Relaxed structures: Bi2InS4I

Films of Bi2InS4I with (010) faces were cut to different thicknesses. Each has the bulk's composition, and bare surfaces. Indices refer to the conventional cell of the ordered crystal (C2/m). The in-plane lattice was held at the bulk's, and all atoms relaxed.

Bi2InS4I (C2/m), relaxed in HSE06:
{"group": "C2/m", "cell": {"a": 12.746, "b": 3.94, "c": 10.09, "beta": 117.82}, "sites": [["Bi", "4i", 0.207, 0, 0.7769], ["I", "2d", 0, 0.5, 0.5], ["In", "2a", 0, 0, 0], ["S", "4i", 0.1174, 0.5, 0.9421], ["S", "4i", 0.1698, 0, 0.2658]]}

The (010) surface of Bi2InS4I (C2/m), 3.9 Å film, relaxed in HSE06:
16
Lattice="12.0094 -0.1062 0 -3.3946 9.501 0 0 0 14.9629" pbc="T T F"
I -1.697 4.75 5.959
S 1.068 1.76 6.086
S 7.547 7.635 6.086
S 6.336 4.033 6.231
S 2.279 5.362 6.231
Bi 3.461 0.857 7.376
In 4.307 4.697 7.432
Bi 5.154 8.538 7.376
In 0 0 7.531
Bi 0.847 3.84 7.587
Bi 7.768 5.554 7.587
S 9.981 0.558 8.732
S -1.366 8.836 8.732
S 3.24 2.938 8.877
S 5.375 6.457 8.877
I 6.005 -0.053 9.004

The (010) surface of Bi2InS4I (C2/m), 3.9 Å film, relaxed in PBEsol:
16
Lattice="11.9176 0.0005 0 -3.2883 9.0867 0 0 0 14.9629" pbc="T T F"
I -1.644 4.543 5.861
S 1.132 1.718 6.027
S 7.497 7.37 6.027
S 6.308 3.764 6.294
S 2.322 5.323 6.294
Bi 3.466 0.784 7.381
Bi 5.164 8.303 7.381
In 0 0 7.465
In 4.315 4.544 7.498
Bi 0.849 3.76 7.582
Bi 7.78 5.328 7.582
S 9.925 0.78 8.669
S -1.295 8.307 8.669
S 3.182 2.826 8.936
S 5.447 6.261 8.936
I 5.959 0 9.101

The (010) surface of Bi2InS4I (C2/m), 3.9 Å film, relaxed in r2SCAN:
16
Lattice="12.0888 -0.0355 0 -3.363 9.2917 0 0 0 14.9629" pbc="T T F"
I -1.681 4.646 5.912
S 1.114 1.747 6.057
S 7.612 7.509 6.057
S 6.383 3.893 6.275
S 2.343 5.363 6.275
Bi 3.489 0.81 7.373
Bi 5.237 8.447 7.373
In 0 0 7.491
In 4.363 4.628 7.472
Bi 0.874 3.819 7.59
Bi 7.852 5.438 7.59
S 10.069 0.7 8.688
S -1.343 8.556 8.688
S 3.249 2.881 8.906
S 5.477 6.375 8.906
I 6.044 -0.018 9.051

The (010) surface of Bi2InS4I (C2/m), 5.9 Å film, relaxed in HSE06:
24
Lattice="12.0094 -0.1062 0 -3.3946 9.501 0 0 0 16.9259" pbc="T T F"
S 6.538 4.191 6.327
S 2.077 5.204 6.327
I -1.697 4.75 6.514
S 0.706 1.65 6.577
In 4.307 4.697 6.627
S 7.909 7.745 6.577
Bi 3.057 0.829 6.663
Bi 5.558 8.565 6.663
I 6.005 -0.053 8.463
In 0 0 8.463
S 9.523 0.814 8.463
S 3.479 2.713 8.463
Bi 0.812 3.939 8.463
Bi 7.803 5.455 8.463
S 5.135 6.682 8.463
S -0.908 8.581 8.463
Bi 3.057 0.829 10.263
S 0.706 1.65 10.349
In 4.307 4.697 10.299
S 7.909 7.745 10.349
Bi 5.558 8.565 10.263
I -1.697 4.75 10.411
S 6.538 4.191 10.599
S 2.077 5.204 10.599

The (010) surface of Bi2InS4I (C2/m), 5.9 Å film, relaxed in PBEsol:
24
Lattice="11.9176 0.0005 0 -3.2883 9.0867 0 0 0 16.9259" pbc="T T F"
S 6.541 3.99 6.297
S 2.088 5.097 6.297
I -1.644 4.543 6.507
S 0.717 1.626 6.574
In 4.315 4.544 6.605
S 7.913 7.461 6.574
Bi 3.073 0.759 6.663
Bi 5.557 8.328 6.663
In 0 0 8.463
I 5.959 0 8.463
S 9.444 1.002 8.463
S 3.484 2.666 8.463
Bi 0.848 3.832 8.463
Bi 7.782 5.255 8.463
S 5.145 6.421 8.463
S -0.815 8.086 8.463
Bi 3.073 0.759 10.262
In 4.315 4.544 10.321
Bi 5.557 8.328 10.262
S 0.717 1.626 10.352
I -1.644 4.543 10.419
S 7.913 7.461 10.352
S 6.541 3.99 10.629
S 2.088 5.097 10.629

The (010) surface of Bi2InS4I (C2/m), 5.9 Å film, relaxed in r2SCAN:
24
Lattice="12.0888 -0.0355 0 -3.363 9.2917 0 0 0 16.9259" pbc="T T F"
S 6.588 4.071 6.308
S 2.138 5.185 6.308
I -1.681 4.646 6.494
Bi 3.079 0.792 6.65
S 0.724 1.643 6.572
In 4.363 4.628 6.621
S 8.002 7.613 6.572
Bi 5.647 8.464 6.65
In 0 0 8.463
I 6.044 -0.018 8.463
S 9.596 0.927 8.463
S 3.515 2.691 8.463
Bi 0.855 3.917 8.463
Bi 7.871 5.339 8.463
S 5.211 6.566 8.463
S -0.87 8.329 8.463
Bi 3.079 0.792 10.276
In 4.363 4.628 10.305
Bi 5.647 8.464 10.276
S 0.724 1.643 10.354
I -1.681 4.646 10.432
S 8.002 7.613 10.354
S 6.588 4.071 10.618
S 2.138 5.185 10.618

The (010) surface of Bi2InS4I (C2/m), 7.9 Å film, relaxed in HSE06:
32
Lattice="12.0094 -0.1062 0 -3.3946 9.501 0 0 0 18.8889" pbc="T T F"
S 6.433 4.112 5.889
S 2.182 5.283 5.889
I -1.697 4.75 6.02
S 0.924 1.744 6.099
S 7.691 7.651 6.099
Bi 3.365 0.815 6.906
In 4.307 4.697 6.88
Bi 5.25 8.58 6.906
Bi 0.908 3.925 7.588
Bi 7.706 5.47 7.588
In 0 0 7.66
S 3.436 2.881 8.42
S 5.179 6.513 8.42
I 6.005 -0.053 8.479
S 9.812 0.618 8.525
S -1.197 8.777 8.525
S 6.505 3.973 10.364
I -1.697 4.75 10.41
S 2.11 5.421 10.364
S 0.872 1.816 10.469
S 7.743 7.579 10.469
In 4.307 4.697 11.228
Bi 3.399 0.772 11.301
Bi 5.216 8.622 11.301
In 0 0 12.009
Bi 0.943 3.883 11.983
Bi 7.672 5.512 11.983
S 3.383 2.954 12.79
S 5.232 6.441 12.79
I 6.005 -0.053 12.869
S 9.884 0.479 12.999
S -1.269 8.916 12.999

The (010) surface of Bi2InS4I (C2/m), 7.9 Å film, relaxed in PBEsol:
32
Lattice="11.9176 0.0005 0 -3.2883 9.0867 0 0 0 18.8889" pbc="T T F"
S 6.433 3.864 5.982
S 2.196 5.223 5.982
I -1.644 4.543 6.076
S 0.926 1.674 6.244
S 7.703 7.413 6.244
In 4.315 4.544 6.909
Bi 3.342 0.745 6.987
Bi 5.287 8.342 6.987
Bi 0.922 3.889 7.744
Bi 7.707 5.199 7.744
In 0 0 7.886
S 3.429 2.805 8.54
S 5.2 6.282 8.54
I 5.959 0 8.645
S 9.685 0.843 8.626
S -1.056 8.244 8.626
I -1.644 4.543 10.243
S 0.886 1.738 10.349
S 6.547 3.701 10.262
S 2.082 5.386 10.262
S 7.744 7.349 10.349
In 4.315 4.544 11.003
Bi 3.392 0.655 11.144
Bi 5.237 8.432 11.144
Bi 0.973 3.799 11.902
Bi 7.657 5.289 11.902
In 0 0 11.98
S 3.389 2.869 12.645
S 5.241 6.218 12.645
I 5.959 0 12.813
S 9.799 0.68 12.907
S -1.17 8.407 12.907

The (010) surface of Bi2InS4I (C2/m), 7.9 Å film, relaxed in r2SCAN:
32
Lattice="12.0888 -0.0355 0 -3.363 9.2917 0 0 0 18.8889" pbc="T T F"
S 6.487 3.986 5.902
S 2.239 5.27 5.902
I -1.681 4.646 6.008
S 0.935 1.707 6.15
S 7.791 7.549 6.15
Bi 3.376 0.764 6.923
In 4.363 4.628 6.873
Bi 5.35 8.493 6.923
Bi 0.942 3.923 7.619
Bi 7.784 5.333 7.619
In 0 0 7.766
S 3.468 2.846 8.449
S 5.258 6.41 8.449
I 6.044 -0.018 8.528
S 9.867 0.765 8.549
S -1.142 8.491 8.549
S 6.584 3.828 10.34
S 2.141 5.429 10.34
S 0.895 1.782 10.44
I -1.681 4.646 10.361
S 7.831 7.474 10.44
In 4.363 4.628 11.123
Bi 3.421 0.705 11.27
Bi 5.305 8.551 11.27
In 0 0 12.016
Bi 0.987 3.865 11.966
Bi 7.739 5.392 11.966
S 3.428 2.921 12.739
S 5.298 6.335 12.739
I 6.044 -0.018 12.881
S 9.964 0.607 12.987
S -1.239 8.65 12.987

The (010) surface of Bi2InS4I (C2/m), 9.8 Å film, relaxed in HSE06:
40
Lattice="12.0094 -0.1062 0 -3.3946 9.501 0 0 0 20.8518" pbc="T T F"
S 6.528 4.169 6.054
S 2.087 5.226 6.054
I -1.697 4.75 6.315
S 0.654 1.66 6.596
S 7.961 7.734 6.596
Bi 3.087 0.836 6.711
In 4.307 4.697 6.722
Bi 5.527 8.559 6.711
Bi 0.885 4.018 8.016
Bi 7.73 5.377 8.016
I 6.005 -0.053 8.079
S 9.558 0.837 8.441
S 3.453 2.826 8.356
S 5.162 6.568 8.356
S -0.943 8.558 8.441
In 0 0 8.5
Bi 3.294 0.607 10.426
S 0.869 1.591 10.426
S 6.55 4.001 10.426
In 4.307 4.697 10.426
I -1.697 4.75 10.426
S 2.065 5.394 10.426
S 7.746 7.804 10.426
Bi 5.32 8.788 10.426
In 0 0 12.352
S 9.558 0.837 12.411
S -0.943 8.558 12.411
S 3.453 2.826 12.496
S 5.162 6.568 12.496
I 6.005 -0.053 12.773
Bi 0.885 4.018 12.836
Bi 7.73 5.377 12.836
Bi 3.087 0.836 14.141
In 4.307 4.697 14.13
Bi 5.527 8.559 14.141
S 0.654 1.66 14.256
S 7.961 7.734 14.256
I -1.697 4.75 14.536
S 6.528 4.169 14.798
S 2.087 5.226 14.798

The (010) surface of Bi2InS4I (C2/m), 9.8 Å film, relaxed in PBEsol:
40
Lattice="11.9176 0.0005 0 -3.2883 9.0867 0 0 0 20.8518" pbc="T T F"
S 6.528 3.943 6.118
S 2.101 5.144 6.118
I -1.644 4.543 6.349
S 0.674 1.617 6.594
S 7.956 7.471 6.594
Bi 3.088 0.751 6.743
In 4.315 4.544 6.741
Bi 5.542 8.336 6.743
Bi 0.904 3.917 8.108
Bi 7.725 5.171 8.108
I 5.959 0 8.244
S 3.446 2.736 8.435
S 5.184 6.351 8.435
In 0 0 8.518
S 9.492 1.042 8.455
S -0.863 8.046 8.455
Bi 3.329 0.533 10.426
S 0.878 1.591 10.426
S 6.559 3.756 10.426
I -1.644 4.543 10.426
In 4.315 4.544 10.426
S 2.071 5.331 10.426
S 7.752 7.496 10.426
Bi 5.3 8.555 10.426
In 0 0 12.333
S 9.492 1.042 12.397
S 3.446 2.736 12.416
S 5.184 6.351 12.416
S -0.863 8.046 12.397
I 5.959 0 12.608
Bi 0.904 3.917 12.743
Bi 7.725 5.171 12.743
Bi 3.088 0.751 14.109
In 4.315 4.544 14.111
Bi 5.542 8.336 14.109
S 0.674 1.617 14.257
S 7.956 7.471 14.257
I -1.644 4.543 14.503
S 6.528 3.943 14.734
S 2.101 5.144 14.734

The (010) surface of Bi2InS4I (C2/m), 9.8 Å film, relaxed in r2SCAN:
40
Lattice="12.0888 -0.0355 0 -3.363 9.2917 0 0 0 20.8518" pbc="T T F"
S 6.577 4.044 6.045
S 2.148 5.212 6.045
I -1.681 4.646 6.288
S 0.679 1.644 6.583
S 8.046 7.612 6.583
Bi 3.112 0.79 6.703
In 4.363 4.628 6.71
Bi 5.614 8.466 6.703
Bi 0.925 4.004 8.018
Bi 7.801 5.252 8.018
I 6.044 -0.018 8.117
S 9.635 0.965 8.433
S 3.485 2.792 8.37
S 5.241 6.464 8.37
S -0.91 8.291 8.433
In 0 0 8.499
Bi 3.32 0.554 10.426
S 0.884 1.582 10.426
S 6.602 3.862 10.426
I -1.681 4.646 10.426
In 4.363 4.628 10.426
S 2.124 5.394 10.426
S 7.842 7.675 10.426
Bi 5.406 8.703 10.426
In 0 0 12.353
S 9.635 0.965 12.419
S -0.91 8.291 12.419
S 3.485 2.792 12.482
S 5.241 6.464 12.482
I 6.044 -0.018 12.734
Bi 0.925 4.004 12.834
Bi 7.801 5.252 12.834
Bi 3.112 0.79 14.149
In 4.363 4.628 14.142
Bi 5.614 8.466 14.149
S 0.679 1.644 14.268
S 8.046 7.612 14.268
I -1.681 4.646 14.564
S 6.577 4.044 14.807
S 2.148 5.212 14.807
